Relaxed crystal structures

Cs2AgAuO2 (Fmmm), relaxed in r2SCAN:
{"group": "Fmmm", "cell": {"a": 14.21, "b": 14.779, "c": 6.197}, "sites": [["Cs", "16o", 0.3504, 0.1545, 0], ["Ag", "8g", 0.1452, 0, 0], ["Au", "8h", 0, 0.1418, 0], ["O", "16o", 0.1422, 0.1398, 0]]}

Cs2AgCuO2 (Fmmm), relaxed in r2SCAN:
{"group": "Fmmm", "cell": {"a": 13.679, "b": 14.606, "c": 6.199}, "sites": [["Cs", "16o", 0.3495, 0.1519, 0], ["Ag", "8g", 0.1287, 0, 0], ["Cu", "8h", 0, 0.1425, 0], ["O", "16o", 0.1319, 0.1421, 0]]}

Cs2AgCuO2 (C2/m), relaxed in r2SCAN:
{"group": "C2/m", "cell": {"a": 10.911, "b": 5.867, "c": 5.25, "beta": 92.48}, "sites": [["Cs", "4i", 0.693, 0, 0.2404], ["Cu", "2a", 0, 0, 0], ["Ag", "2c", 0, 0, 0.5], ["O", "4i", 0.1301, 0, 0.2242]]}

Cs2AgAuO2 (C2/m), relaxed in r2SCAN:
{"group": "C2/m", "cell": {"a": 11.176, "b": 5.774, "c": 5.68, "beta": 97.12}, "sites": [["Cs", "4i", 0.6953, 0, 0.2426], ["Au", "2a", 0, 0, 0], ["Ag", "2c", 0, 0, 0.5], ["O", "4i", 0.1323, 0, 0.277]]}

Cs2AgCuO2 (Amm2), relaxed in r2SCAN:
{"group": "Amm2", "cell": {"a": 10.496, "b": 5.875, "c": 10.892}, "sites": [["Cs", "2a", 0, 0, 0.691], ["Cs", "2b", 0.5, 0, 0.7113], ["Cs", "4c", 0.2383, 0, 0.3157], ["Cu", "4c", 0.1182, 0, 0.9991], ["Ag", "4c", 0.3678, 0, 0.0169], ["O", "2a", 0, 0, 0.1207], ["O", "2b", 0.5, 0, 0.1561], ["O", "4c", 0.235, 0, 0.8773]]}

Cs2AgCuO2 (P21/c), relaxed in r2SCAN:
{"group": "P2_1/c", "cell": {"a": 5.255, "b": 6.079, "c": 10.198, "beta": 88.87}, "sites": [["Cs", "4e", 0.2414, 0.4872, 0.1577], ["Cu", "2a", 0, 0, 0], ["Ag", "2b", 0.5, 0, 0], ["O", "4e", 0.2156, 0.7993, 0.9294]]}

Cs2AgCuO2 (Pnnm), relaxed in r2SCAN:
{"group": "Pnnm", "cell": {"a": 10.891, "b": 5.248, "c": 5.873}, "sites": [["Cs", "4g", 0.6928, 0.2743, 0], ["Cu", "2a", 0, 0, 0], ["Ag", "2c", 0, 0.5, 0], ["O", "4g", 0.1303, 0.2124, 0]]}

Cs2AgAuO2 (Imm2), relaxed in r2SCAN:
{"group": "Imm2", "cell": {"a": 6.201, "b": 10.255, "c": 10.212}, "sites": [["Cs", "4d", 0, 0.1958, 0.5], ["Cs", "2b", 0, 0.5, 0.1959], ["Cs", "2b", 0, 0.5, 0.8015], ["Ag", "4d", 0, 0.1421, 0.1441], ["Au", "4d", 0, 0.1459, 0.8573], ["O", "2a", 0, 0, 0.2854], ["O", "2a", 0, 0, 0.7225], ["O", "4d", 0, 0.283, 0.999]]}

Cs2AgCuO2 (Imm2), relaxed in r2SCAN:
{"group": "Imm2", "cell": {"a": 6.187, "b": 10.03, "c": 9.975}, "sites": [["Cs", "4d", 0, 0.1978, 0.505], ["Cs", "2b", 0, 0.5, 0.1914], ["Cs", "2b", 0, 0.5, 0.7956], ["Ag", "4d", 0, 0.1397, 0.1396], ["Cu", "4d", 0, 0.1343, 0.8657], ["O", "2a", 0, 0, 0.2911], ["O", "2a", 0, 0, 0.7436], ["O", "4d", 0, 0.2727, 0.9827]]}

Cs2AgCuO2 (C2/m), relaxed in r2SCANh:
{"group": "C2/m", "cell": {"a": 10.914, "b": 5.835, "c": 5.269, "beta": 92.46}, "sites": [["Cs", "4i", 0.6942, 0, 0.2402], ["Cu", "2a", 0, 0, 0], ["Ag", "2c", 0, 0, 0.5], ["O", "4i", 0.1291, 0, 0.2248]]}
